Relaxed structures: I4/mcm CuAl2(101) on I4/mmm K2HgO2(101)

5 cells of CuAl2(101) on 4 of K2HgO2(101), with [10-1] along [1-1-1]; the film is strained by −0.2% and −2.4% in the plane and +1.7% along its normal. The learned potential PET-MAD placed the film on the substrate, for up to three pairs of terminations. DFT then relaxed up to 6 Å on each side of the interface, with the rest of the substrate held and the rest of the film rigid, and the same atoms of each slab alone.

The interface (70 Al, 35 Cu, 20 Hg, 40 K and 40 O atoms), relaxed in r2SCAN+rVV10:
205
Lattice="1.928 7.2549 0 -13.4959 7.2549 0 0 0 44.8" pbc="T T F"
K -9.648 7.173 6.933
K -5.792 7.173 6.933
K -1.936 7.173 6.933
K -11.576 14.428 6.933
O -3.85 2.264 7.741
O 0.006 2.264 7.741
O -9.634 9.519 7.741
O -5.778 9.519 7.741
Hg -7.71 4.185 8.036
Hg -3.854 4.185 8.036
Hg 0.002 4.185 8.036
Hg -9.638 11.44 8.036
O -7.721 6.142 8.408
O -3.865 6.142 8.408
O -0.009 6.142 8.408
O -9.649 13.396 8.408
K -1.926 1.392 9.357
K -11.566 8.646 9.357
K -7.71 8.646 9.357
K -3.854 8.646 9.357
K -9.641 5.914 10.535
K -5.785 5.914 10.535
K -1.929 5.914 10.535
K -11.569 13.168 10.535
O -0.003 1.162 11.308
O -9.643 8.416 11.308
O -5.787 8.416 11.308
O -1.93 8.416 11.308
Hg -3.856 3.074 11.795
Hg 0 3.074 11.795
Hg -9.64 10.329 11.795
Hg -5.784 10.329 11.795
O -7.712 4.989 12.322
O -3.856 4.989 12.322
O 0 4.989 12.322
O -9.64 12.244 12.322
K -11.568 7.525 13.021
K -7.712 7.525 13.021
K -3.856 7.525 13.021
K 0 7.525 13.021
K -5.784 4.854 14.285
K -1.928 4.854 14.285
K -11.568 12.108 14.285
K -7.712 12.108 14.285
O 0 0.135 14.984
O -9.64 7.389 14.984
O -5.784 7.389 14.984
O -1.928 7.389 14.984
Hg 0 2.049 15.512
Hg -9.64 9.304 15.512
Hg -5.784 9.304 15.512
Hg -1.928 9.304 15.512
O -3.856 3.964 16.04
O 0 3.964 16.04
O -9.64 11.219 16.04
O -5.784 11.219 16.04
K -11.568 6.5 16.739
K -7.712 6.5 16.739
K -3.856 6.5 16.739
K 0 6.5 16.739
K -5.784 3.829 18.002
K -1.928 3.829 18.002
K -11.568 11.084 18.002
K -7.712 11.084 18.002
O -9.64 6.365 18.701
O -5.784 6.365 18.701
O -1.928 6.365 18.701
O -11.568 13.62 18.701
Hg -1.924 8.263 19.246
Hg 0.016 0.995 19.266
Hg -9.639 8.239 19.303
Hg -5.751 8.248 19.284
O -3.812 2.908 19.833
O -0.004 2.859 19.916
O -9.645 10.113 19.921
O -5.708 10.126 19.878
K -3.851 5.564 20.302
K -7.674 5.472 20.416
K -0.083 5.548 20.479
K -9.667 12.707 20.462
K -2 2.026 21.72
K -7.608 10.028 21.741
K -3.484 9.544 21.931
K -11.621 9.747 21.893
O -1.908 7.154 22.023
O -5.726 5.799 22.146
O -11.697 12.366 22.326
O -9.541 5.331 22.351
Hg -5.921 7.544 23.068
K -3.51 5.284 23.294
Hg -11.619 14.115 23.278
Hg -9.655 7.037 23.365
K -9.589 11.5 23.707
K -0.333 4.143 23.793
K -7.21 4.552 23.761
O -6.059 9.392 23.829
O 0.155 1.51 24.013
O -2.774 2.97 23.961
Hg -1.408 7.48 24.043
O -9.885 8.959 24.069
Al -3.047 2.768 25.645
Al 0.064 1.48 25.811
Al -10.318 8.886 25.787
Cu -6.225 9.22 25.88
Al -4.925 7.111 26.026
Al 1.422 5.933 26.135
Cu -10.156 6.352 26.244
Al -7.094 11.538 26.22
Cu -4.334 4.782 26.309
Cu -0.401 7.635 26.283
Cu -11.893 10.675 26.329
Al -7.768 7.17 26.604
Al -2.022 5.745 26.724
Al -3.866 10.075 26.682
Al -9.68 11.647 26.915
Al -0.399 3.862 27.708
Al -6.257 5.346 27.832
Al -12.103 7.051 27.772
Al -8.108 9.625 27.818
Al -2.374 8.233 27.85
Cu -1.936 1.936 28.017
Cu -9.697 7.773 28.114
Cu -5.844 10.622 28.104
Cu -3.936 6.283 28.206
Cu -11.627 12.1 28.29
Al -3.562 3.803 28.439
Al -5.498 8.216 28.412
Al 0.228 6.726 28.524
Al -11.29 9.661 28.528
Al -9.373 5.353 28.6
Al -3.87 10.134 29.649
Al -0.036 1.447 29.68
Al -1.966 5.772 29.702
Al -7.688 7.256 29.667
Al -9.646 11.613 29.765
Cu -1.619 3.319 29.993
Cu -7.389 4.782 30.05
Cu -9.316 9.139 30.049
Cu -3.553 7.692 30.075
Cu -11.255 13.532 30.072
Al -10.818 7.145 30.345
Al -1.176 8.587 30.331
Al -6.954 10.028 30.346
Al 0.714 4.232 30.384
Al -5.042 5.664 30.383
Al -3.56 3.821 31.608
Al -9.343 5.272 31.608
Al 0.296 6.723 31.608
Al -5.488 8.174 31.608
Al -11.271 9.625 31.608
Cu -1.216 4.729 31.927
Cu -7 6.18 31.927
Cu -12.784 7.631 31.927
Cu -3.144 9.082 31.927
Cu -8.928 10.532 31.927
Al -0.904 2.269 32.265
Al -6.688 3.72 32.265
Al -2.832 6.622 32.265
Al -8.616 8.073 32.265
Al -10.544 12.426 32.265
Al 0.739 4.264 33.494
Al -5.045 5.715 33.494
Al -10.829 7.166 33.494
Al -1.189 8.617 33.494
Al -6.973 10.068 33.494
Cu -4.712 3.261 33.811
Cu -0.856 6.163 33.811
Cu -6.64 7.614 33.811
Cu -12.424 9.065 33.811
Cu -8.568 11.967 33.811
Al -2.372 4.162 34.155
Al -8.155 5.613 34.155
Al 1.484 7.064 34.155
Al -4.299 8.515 34.155
Al -10.083 9.966 34.155
Al -0.85 2.3 35.375
Al -6.633 3.751 35.375
Al -2.777 6.653 35.375
Al -8.561 8.104 35.375
Al -10.489 12.457 35.375
Cu -4.322 4.719 35.706
Cu -10.106 6.17 35.706
Cu -0.466 7.621 35.706
Cu -6.25 9.072 35.706
Cu -12.034 10.523 35.706
Al -3.97 2.294 36.07
Al -0.114 5.196 36.07
Al -5.898 6.647 36.07
Al -11.682 8.098 36.07
Al -7.826 11 36.07
Al -2.406 4.322 37.314
Al -8.19 5.773 37.314
Al 1.45 7.224 37.314
Al -4.334 8.675 37.314
Al -10.118 10.126 37.314
Cu -2.005 1.882 37.673
Cu -3.933 6.235 37.673
Cu -9.717 7.686 37.673
Cu -5.861 10.588 37.673
Cu -11.645 12.039 37.673
Al 0.095 3.067 37.864
Al -5.689 4.518 37.864
Al -1.833 7.42 37.864
Al -7.617 8.871 37.864
Al -9.545 13.224 37.864

The strained slab of I4/mcm CuAl2(101) alone (70 Al and 35 Cu atoms), relaxed in r2SCAN+rVV10:
105
Lattice="1.928 7.2549 0 -13.4959 7.2549 0 0 0 25.6" pbc="T T F"
Al -2.998 2.886 6.819
Al 0.86 5.789 6.82
Al -4.923 7.24 6.82
Al -10.708 8.691 6.82
Al -6.851 11.593 6.82
Cu -4.289 4.895 7.092
Cu -10.073 6.346 7.093
Cu -0.433 7.797 7.093
Cu -6.217 9.248 7.093
Cu -12.001 10.699 7.093
Al -0.059 1.491 7.444
Al -1.987 5.844 7.444
Al -7.771 7.295 7.444
Al -3.915 10.197 7.444
Al -9.699 11.648 7.444
Al -0.445 3.994 8.657
Al -6.229 5.445 8.657
Al -12.013 6.896 8.657
Al -2.373 8.347 8.657
Al -8.157 9.798 8.657
Cu -1.955 2.021 9.026
Cu -3.883 6.374 9.026
Cu -9.667 7.825 9.026
Cu -5.811 10.726 9.026
Cu -11.595 12.177 9.026
Al -3.544 3.934 9.348
Al -9.328 5.385 9.349
Al 0.311 6.836 9.349
Al -5.473 8.287 9.349
Al -11.256 9.738 9.349
Al 0.016 1.525 10.544
Al -1.912 5.878 10.544
Al -7.696 7.329 10.544
Al -3.84 10.231 10.544
Al -9.624 11.681 10.544
Cu -1.584 3.429 10.923
Cu -7.367 4.88 10.923
Cu -3.512 7.782 10.923
Cu -9.296 9.233 10.923
Cu -11.223 13.586 10.923
Al 0.775 4.314 11.213
Al -5.009 5.764 11.213
Al -10.793 7.215 11.213
Al -1.153 8.666 11.213
Al -6.937 10.117 11.213
Al -3.526 3.914 12.476
Al -9.31 5.365 12.476
Al 0.33 6.816 12.476
Al -5.454 8.267 12.476
Al -11.238 9.717 12.476
Cu -1.183 4.821 12.796
Cu -6.967 6.272 12.796
Cu -12.751 7.723 12.796
Cu -3.111 9.174 12.796
Cu -8.895 10.625 12.796
Al -0.871 2.362 13.134
Al -6.655 3.812 13.134
Al -2.799 6.715 13.134
Al -8.583 8.165 13.134
Al -10.511 12.518 13.134
Al 0.772 4.357 14.362
Al -5.012 5.808 14.362
Al -10.796 7.259 14.362
Al -1.156 8.71 14.362
Al -6.94 10.161 14.362
Cu -4.678 3.354 14.679
Cu -0.822 6.256 14.679
Cu -6.606 7.707 14.679
Cu -12.39 9.158 14.679
Cu -8.534 12.06 14.679
Al -2.338 4.254 15.023
Al -8.122 5.705 15.023
Al 1.518 7.156 15.023
Al -4.266 8.607 15.023
Al -10.05 10.058 15.023
Al -0.816 2.393 16.244
Al -6.6 3.844 16.244
Al -2.744 6.746 16.244
Al -8.528 8.197 16.244
Al -10.456 12.55 16.244
Cu -4.288 4.812 16.574
Cu -10.072 6.263 16.574
Cu -0.432 7.714 16.574
Cu -6.216 9.165 16.574
Cu -12 10.616 16.574
Al -3.937 2.387 16.938
Al -0.081 5.289 16.938
Al -5.865 6.74 16.938
Al -11.649 8.191 16.938
Al -7.793 11.093 16.938
Al -2.373 4.415 18.183
Al -8.157 5.866 18.183
Al 1.483 7.317 18.183
Al -4.301 8.768 18.183
Al -10.085 10.219 18.183
Cu -1.972 1.974 18.541
Cu -3.9 6.327 18.541
Cu -9.684 7.779 18.541
Cu -5.828 10.68 18.541
Cu -11.612 12.131 18.541
Al 0.128 3.16 18.733
Al -5.656 4.611 18.733
Al -1.8 7.513 18.733
Al -7.584 8.964 18.733
Al -9.512 13.317 18.733
